Relaxed structures: Ca2Ir3As4

A uniaxial stress strained Ca2Ir3As4 along [001]. Positive strain is tensile. Indices refer to the conventional cell of the ordered crystal (P4mm). The atoms and the rest of the lattice relaxed, so that the only stress is the imposed one.

Ca2Ir3As4 (P4mm), relaxed in TM (VASP):
{"group": "P4mm", "cell": {"a": 4.112, "c": 9.899}, "sites": [["As", "1a", 0, 0, 0.605], ["As", "1b", 0.5, 0.5, 0.8919], ["As", "2c", 0, 0.5, 0.2315], ["Ca", "1a", 0, 0, 0.0077], ["Ca", "1b", 0.5, 0.5, 0.4876], ["Ir", "1a", 0, 0, 0.3648], ["Ir", "2c", 0, 0.5, 0.7507]]}

Ca2Ir3As4 (P4mm), -1.5% uniaxial strain along [001], relaxed in r2SCAN (VASP):
{"group": "P4mm", "cell": {"a": 4.171, "c": 9.803}, "sites": [["As", "1a", 0, 0, 0.605], ["As", "1b", 0.5, 0.5, 0.8892], ["As", "2c", 0, 0.5, 0.2336], ["Ca", "1a", 0, 0, 0.0093], ["Ca", "1b", 0.5, 0.5, 0.487], ["Ir", "1a", 0, 0, 0.363], ["Ir", "2c", 0, 0.5, 0.7503]]}

Ca2Ir3As4 (P4mm), -1.5% uniaxial strain along [001], relaxed in PBEsol (GPAW):
{"group": "P4mm", "cell": {"a": 4.138, "c": 9.739}, "sites": [["As", "1a", 0, 0, 0.6056], ["As", "1b", 0.5, 0.5, 0.8944], ["As", "2c", 0, 0.5, 0.23], ["Ca", "1a", 0, 0, 0.0074], ["Ca", "1b", 0.5, 0.5, 0.4875], ["Ir", "1a", 0, 0, 0.3623], ["Ir", "2c", 0, 0.5, 0.752]]}

Ca2Ir3As4 (P4mm), -1.5% uniaxial strain along [001], relaxed in TM (VASP):
{"group": "P4mm", "cell": {"a": 4.129, "c": 9.751}, "sites": [["As", "1a", 0, 0, 0.6056], ["As", "1b", 0.5, 0.5, 0.8946], ["As", "2c", 0, 0.5, 0.2302], ["Ca", "1a", 0, 0, 0.0062], ["Ca", "1b", 0.5, 0.5, 0.488], ["Ir", "1a", 0, 0, 0.3628], ["Ir", "2c", 0, 0.5, 0.7518]]}

Ca2Ir3As4 (P4mm), -0.75% uniaxial strain along [001], relaxed in r2SCAN (VASP):
{"group": "P4mm", "cell": {"a": 4.163, "c": 9.878}, "sites": [["As", "1a", 0, 0, 0.6047], ["As", "1b", 0.5, 0.5, 0.8879], ["As", "2c", 0, 0.5, 0.2342], ["Ca", "1a", 0, 0, 0.0096], ["Ca", "1b", 0.5, 0.5, 0.4873], ["Ir", "1a", 0, 0, 0.364], ["Ir", "2c", 0, 0.5, 0.7497]]}

Ca2Ir3As4 (P4mm), -0.75% uniaxial strain along [001], relaxed in PBEsol (GPAW):
{"group": "P4mm", "cell": {"a": 4.129, "c": 9.813}, "sites": [["As", "1a", 0, 0, 0.6053], ["As", "1b", 0.5, 0.5, 0.893], ["As", "2c", 0, 0.5, 0.2306], ["Ca", "1a", 0, 0, 0.0077], ["Ca", "1b", 0.5, 0.5, 0.4877], ["Ir", "1a", 0, 0, 0.3634], ["Ir", "2c", 0, 0.5, 0.7515]]}

Ca2Ir3As4 (P4mm), -0.75% uniaxial strain along [001], relaxed in TM (VASP):
{"group": "P4mm", "cell": {"a": 4.121, "c": 9.825}, "sites": [["As", "1a", 0, 0, 0.6053], ["As", "1b", 0.5, 0.5, 0.8933], ["As", "2c", 0, 0.5, 0.2308], ["Ca", "1a", 0, 0, 0.0065], ["Ca", "1b", 0.5, 0.5, 0.4881], ["Ir", "1a", 0, 0, 0.3639], ["Ir", "2c", 0, 0.5, 0.7513]]}

Ca2Ir3As4 (P4mm), +0.75% uniaxial strain along [001], relaxed in r2SCAN (VASP):
{"group": "P4mm", "cell": {"a": 4.146, "c": 10.027}, "sites": [["As", "1a", 0, 0, 0.6041], ["As", "1b", 0.5, 0.5, 0.8853], ["As", "2c", 0, 0.5, 0.2354], ["Ca", "1a", 0, 0, 0.0103], ["Ca", "1b", 0.5, 0.5, 0.4877], ["Ir", "1a", 0, 0, 0.366], ["Ir", "2c", 0, 0.5, 0.7486]]}

Ca2Ir3As4 (P4mm), +0.75% uniaxial strain along [001], relaxed in PBEsol (GPAW):
{"group": "P4mm", "cell": {"a": 4.112, "c": 9.961}, "sites": [["As", "1a", 0, 0, 0.6047], ["As", "1b", 0.5, 0.5, 0.8903], ["As", "2c", 0, 0.5, 0.2319], ["Ca", "1a", 0, 0, 0.0082], ["Ca", "1b", 0.5, 0.5, 0.488], ["Ir", "1a", 0, 0, 0.3655], ["Ir", "2c", 0, 0.5, 0.7504]]}

Ca2Ir3As4 (P4mm), +0.75% uniaxial strain along [001], relaxed in TM (VASP):
{"group": "P4mm", "cell": {"a": 4.104, "c": 9.974}, "sites": [["As", "1a", 0, 0, 0.6047], ["As", "1b", 0.5, 0.5, 0.8905], ["As", "2c", 0, 0.5, 0.2322], ["Ca", "1a", 0, 0, 0.008], ["Ca", "1b", 0.5, 0.5, 0.4875], ["Ir", "1a", 0, 0, 0.3659], ["Ir", "2c", 0, 0.5, 0.7501]]}

Ca2Ir3As4 (P4mm), +1.5% uniaxial strain along [001], relaxed in r2SCAN (VASP):
{"group": "P4mm", "cell": {"a": 4.138, "c": 10.102}, "sites": [["As", "1a", 0, 0, 0.6038], ["As", "1b", 0.5, 0.5, 0.8841], ["As", "2c", 0, 0.5, 0.236], ["Ca", "1a", 0, 0, 0.0105], ["Ca", "1b", 0.5, 0.5, 0.4879], ["Ir", "1a", 0, 0, 0.3671], ["Ir", "2c", 0, 0.5, 0.748]]}

Ca2Ir3As4 (P4mm), +1.5% uniaxial strain along [001], relaxed in PBEsol (GPAW):
{"group": "P4mm", "cell": {"a": 4.104, "c": 10.035}, "sites": [["As", "1a", 0, 0, 0.6044], ["As", "1b", 0.5, 0.5, 0.889], ["As", "2c", 0, 0.5, 0.2326], ["Ca", "1a", 0, 0, 0.0084], ["Ca", "1b", 0.5, 0.5, 0.4882], ["Ir", "1a", 0, 0, 0.3665], ["Ir", "2c", 0, 0.5, 0.7498]]}

Ca2Ir3As4 (P4mm), +1.5% uniaxial strain along [001], relaxed in TM (VASP):
{"group": "P4mm", "cell": {"a": 4.096, "c": 10.048}, "sites": [["As", "1a", 0, 0, 0.6043], ["As", "1b", 0.5, 0.5, 0.8892], ["As", "2c", 0, 0.5, 0.2327], ["Ca", "1a", 0, 0, 0.0079], ["Ca", "1b", 0.5, 0.5, 0.4887], ["Ir", "1a", 0, 0, 0.3668], ["Ir", "2c", 0, 0.5, 0.7495]]}

Ca2Ir3As4 (P4mm), +1.5% uniaxial strain along [001], other dimensions held, relaxed in r2SCAN (VASP):
{"group": "P4mm", "cell": {"a": 4.154, "c": 10.102}, "sites": [["As", "1a", 0, 0, 0.6038], ["As", "1b", 0.5, 0.5, 0.8832], ["As", "2c", 0, 0.5, 0.2368], ["Ca", "1a", 0, 0, 0.0107], ["Ca", "1b", 0.5, 0.5, 0.4878], ["Ir", "1a", 0, 0, 0.3668], ["Ir", "2c", 0, 0.5, 0.7477]]}

Ca2Ir3As4 (P4mm), +1.5% uniaxial strain along [001], other dimensions held, relaxed in PBEsol (GPAW):
{"group": "P4mm", "cell": {"a": 4.121, "c": 10.035}, "sites": [["As", "1a", 0, 0, 0.6044], ["As", "1b", 0.5, 0.5, 0.8881], ["As", "2c", 0, 0.5, 0.2334], ["Ca", "1a", 0, 0, 0.0086], ["Ca", "1b", 0.5, 0.5, 0.4881], ["Ir", "1a", 0, 0, 0.3663], ["Ir", "2c", 0, 0.5, 0.7495]]}

Ca2Ir3As4 (P4mm), +1.5% uniaxial strain along [001], other dimensions held, relaxed in TM (VASP):
{"group": "P4mm", "cell": {"a": 4.112, "c": 10.048}, "sites": [["As", "1a", 0, 0, 0.6043], ["As", "1b", 0.5, 0.5, 0.8883], ["As", "2c", 0, 0.5, 0.2335], ["Ca", "1a", 0, 0, 0.0082], ["Ca", "1b", 0.5, 0.5, 0.4884], ["Ir", "1a", 0, 0, 0.3666], ["Ir", "2c", 0, 0.5, 0.7492]]}
